Relaxed surfaces of ZnBaC2N4 (I-42d)

Miller indices refer to the conventional cell with roughly a = 8.2 Å, c = 7.0 Å. A slab's termination, or an adsorbate's site, needn't be the most stable one. Unless it was free, the lattice is the bulk crystal's, which may come from another functional.

A (102) slab (14 Ba, 28 C, 56 N and 14 Zn atoms), relaxed in r2SCAN:
112
Lattice="8.1919 0 0 0 17.9167 0 0 0 27.1565" pbc="T T F"
N 1.314 16.405 7.901
N 1.27 3.562 8.403
C 2.507 3.33 8.495
N 2.512 6.929 8.501
N 3.689 3.153 8.646
C 1.351 17.383 8.614
C 2.6 8.127 8.712
Ba 0.132 5.923 8.791
N 3.2 13.181 8.83
Zn 0.315 15.065 8.797
N 2.662 9.349 8.926
Ba 0.207 10.579 8.853
C 2.002 13.203 8.897
Zn 0.364 1.991 8.985
N 0.74 13.203 8.982
N 1.431 0.456 9.364
N 6.774 1.953 9.817
N 5.774 10.982 9.797
N 4.96 16.046 9.964
C 6.675 3.136 10.144
Zn 4.171 9.824 10.096
C 6.165 15.894 10.072
Ba 4.073 0.817 10.213
N 7.424 8.228 10.211
Zn 4.077 14.262 10.214
N 7.384 15.76 10.227
Ba 3.903 5.339 10.354
C 6.211 8.098 10.439
C 5.613 12.025 10.42
N 6.622 4.319 10.482
N 5.015 7.988 10.657
N 5.475 13.067 11.064
N 1.267 5.743 11.315
N 0.918 10.799 11.485
N 2.595 14.582 11.605
C 2.134 10.679 11.678
Ba 8.097 0.043 11.906
Zn 0.004 9.057 11.902
N 3.335 10.557 11.862
Ba 8.146 13.503 11.937
C 2.573 15.774 11.883
N 3.1 2.927 11.994
Zn 8.01 4.529 11.97
C 1.324 6.769 11.992
C 1.89 2.85 12.175
N 2.55 16.976 12.161
N 0.673 2.769 12.358
N 1.384 7.794 12.659
N 5.415 0.597 12.845
N 4.774 5.544 13.111
C 5.976 5.467 13.343
N 6.774 9.351 13.275
Zn 3.946 17.311 13.538
C 5.422 1.583 13.578
Zn 3.946 3.773 13.619
N 7.183 5.384 13.568
Ba 4.097 8.312 13.585
C 6.773 10.542 13.578
Ba 4.097 12.771 13.571
N 7.183 15.699 13.589
C 5.976 15.617 13.814
N 6.774 11.733 13.881
N 4.774 15.54 14.046
N 5.415 2.57 14.312
N 1.384 13.289 14.498
N 0.673 0.398 14.798
C 1.89 0.317 14.981
N 2.55 4.107 14.995
N 3.1 0.24 15.163
Ba 8.146 7.581 15.219
C 1.324 14.315 15.165
Zn 8.01 16.555 15.187
Ba 8.097 3.123 15.251
C 2.573 5.309 15.273
N 3.335 10.527 15.294
Zn 0.004 12.027 15.254
C 2.134 10.405 15.478
N 2.595 6.502 15.552
N 0.918 10.284 15.672
N 1.267 15.34 15.842
N 5.475 8.016 16.093
N 5.015 13.095 16.5
C 5.613 9.058 16.736
C 6.211 12.985 16.718
N 6.622 16.764 16.675
Ba 3.903 15.744 16.802
Ba 4.073 2.35 16.944
N 7.384 5.323 16.93
Zn 4.077 6.822 16.943
N 7.424 12.855 16.946
C 6.675 0.03 17.012
C 6.165 5.19 17.084
Zn 4.171 11.259 17.06
N 4.96 5.038 17.193
N 6.774 1.214 17.34
N 5.774 10.101 17.359
N 1.431 2.71 17.792
Zn 0.364 1.176 18.171
N 0.74 7.881 18.175
N 2.662 11.735 18.23
C 2.002 7.88 18.26
N 3.2 7.902 18.326
Ba 0.207 10.505 18.303
Zn 0.315 6.018 18.36
C 2.6 12.957 18.444
Ba 0.132 15.16 18.365
N 3.689 0.014 18.51
C 1.351 3.7 18.542
N 2.512 14.154 18.655
C 2.507 17.753 18.662
N 1.27 17.521 18.753
N 1.314 4.678 19.255

A (110) slab (4 Ba, 8 C, 16 N and 4 Zn atoms), relaxed in r2SCAN:
32
Lattice="6.8336 0 0 -2.9866 6.1464 0 0 0 27.082" pbc="T T F"
N 4.232 5.339 8.573
N 2.602 1.879 8.843
C 3.212 5.828 8.974
Ba 5.243 3.032 9.275
Zn 3.321 0.2 9.482
N 5.21 0.249 9.499
C 1.715 2.089 9.661
N 0.85 2.302 10.517
N -0.503 5.317 10.908
N 3.84 3.037 11.683
C 0.354 5.045 11.752
Ba 3.806 6.035 11.981
Zn 1.883 2.934 12.119
C 4.444 2.383 12.534
N 1.2 4.768 12.59
N 5.041 1.732 13.385
N 1.625 1.732 13.697
C 1.027 2.383 14.548
N -2.217 4.768 14.492
Zn 5.299 2.934 14.964
Ba 0.389 6.035 15.101
C 3.771 5.045 15.33
N 0.423 3.037 15.399
N 2.914 5.317 16.174
N 4.266 2.302 16.565
C 5.132 2.089 17.421
Zn -0.096 0.2 17.6
N 1.794 0.249 17.583
Ba 1.826 3.032 17.807
C -0.205 5.828 18.108
N -0.815 1.879 18.239
N 0.815 5.339 18.51

A (103) slab (10 Ba, 20 C, 40 N and 10 Zn atoms), relaxed in r2SCAN with the first 31 atoms held:
80
Lattice="8.1919 0 0 -4.096 12.8116 0 0 0 27.6703" pbc="T T F"
N 5.516 4.034 11.678
N -0.842 8.896 11.717
Zn 4.096 7.344 11.957
C 5.519 5.123 12.247
Zn 4.096 2.903 12.536
N 7.35 1.351 12.776
N 5.516 6.213 12.816
C 6.144 1.281 13.003
Ba 0 11.273 13.116
N 4.938 1.217 13.231
N 2.676 7.828 13.292
C 2.673 9.052 13.406
N 2.676 10.276 13.519
N 0.842 4.076 13.58
Ba 0 6.831 13.696
C 2.048 4.011 13.808
N 3.254 3.941 14.035
N -2.676 11.891 13.996
Zn 0 2.39 14.275
C 1.423 0.169 14.565
Zn 4.096 10.76 14.855
N 1.42 1.258 15.134
N -0.842 9.208 15.094
C -2.048 9.138 15.321
Ba 4.096 6.318 15.434
N 4.938 9.074 15.55
N 6.771 2.873 15.61
C 6.769 4.097 15.724
N -1.42 5.321 15.838
N 0.842 11.933 15.898
Ba 4.096 1.877 16.014
N -0.334 11.32 7.744
C -1.519 11.151 7.848
N -2.772 11.033 7.984
Ba 4.349 8.592 8.715
N -1.349 4.834 8.787
Zn -3.123 12.723 8.766
N 5.441 1.334 8.922
C -1.372 6.052 8.861
N -1.424 7.292 8.946
C 6.637 1.184 9.087
Ba 4.446 3.949 9.21
Zn 0.316 12.438 9.235
N -0.347 1.103 9.34
N 1.661 9.056 9.626
N 2.559 0.273 10.023
C 1.53 10.195 10.045
Zn 0.066 7.927 10.114
N 3.377 6.342 10.294
C 2.664 1.396 10.535
C 2.162 6.261 10.536
N 1.429 11.351 10.482
N 0.968 6.195 10.779
N 2.771 2.515 11.007
Ba -0.021 3.543 10.956
N 4.942 9.082 11.272
C -2.035 8.992 11.496
Ba 3.993 11.775 11.712
N 1.4 6.939 16.078
C 2.049 11.89 16.106
N 3.265 11.828 16.319
C 1.521 8.053 16.603
Zn 0.006 10.248 16.808
N 1.652 9.151 17.119
Zn 0.044 5.898 17.209
N 3.4 4.351 17.26
C 2.187 4.296 17.463
N 0.98 4.217 17.627
Ba -0.041 1.669 17.809
N -1.554 10.818 17.798
C -1.652 12.069 17.876
N 2.306 0.453 17.951
Ba 4.248 9.669 18.149
N 5.541 1.465 18.321
N 4.856 6.93 18.264
C -2.08 7.052 18.306
N -0.884 7.187 18.329
Zn 4.676 5.017 18.643
C 5.546 2.553 18.872
N 5.684 3.662 19.417

A (001) slab (6 Ba, 12 C, 24 N and 6 Zn atoms), relaxed in r2SCAN with the first 18 atoms held:
48
Lattice="8.1919 0 0 0 8.1919 0 0 0 26.6765" pbc="T T F"
Ba 0 0 11.526
Zn 4.096 4.096 11.526
N 2.676 0.842 12.194
N 5.516 7.35 12.194
C 2.673 2.048 12.432
C 5.519 6.144 12.432
N 2.676 3.254 12.669
N 5.516 4.938 12.669
Zn 4.096 0 13.338
Ba 0 4.096 13.338
N 7.35 1.42 14.007
N 0.842 6.771 14.007
C 6.144 1.423 14.245
C 2.048 6.769 14.245
N 4.938 1.42 14.482
N 3.254 6.771 14.482
Zn 0 0 15.151
Ba 4.096 4.096 15.151
Zn 0 0 8.218
N 1.606 0.763 8.6
C 1.503 2.034 8.584
N 1.443 3.223 8.593
N 6.749 4.969 8.593
C 6.689 6.157 8.584
N 6.586 7.429 8.6
Zn 0 4.096 9.626
Ba 4.096 0 9.816
N 4.987 2.525 10.633
N 3.205 5.667 10.633
C 6.205 2.589 10.706
C 1.987 5.603 10.706
N 7.44 2.624 10.788
N 0.752 5.568 10.788
N 1.395 3.281 15.858
N 6.797 4.911 15.858
C 1.405 2.087 16.086
C 6.787 6.105 16.086
N 1.406 0.865 16.327
N 6.785 7.327 16.327
Ba 4.096 0 16.74
Zn 0 4.096 17.238
N 4.906 2.394 17.571
N 3.286 5.798 17.571
C 6.088 2.49 17.815
C 2.104 5.702 17.815
N 7.318 2.541 18.067
N 0.874 5.651 18.067
Ba 0 0 18.447
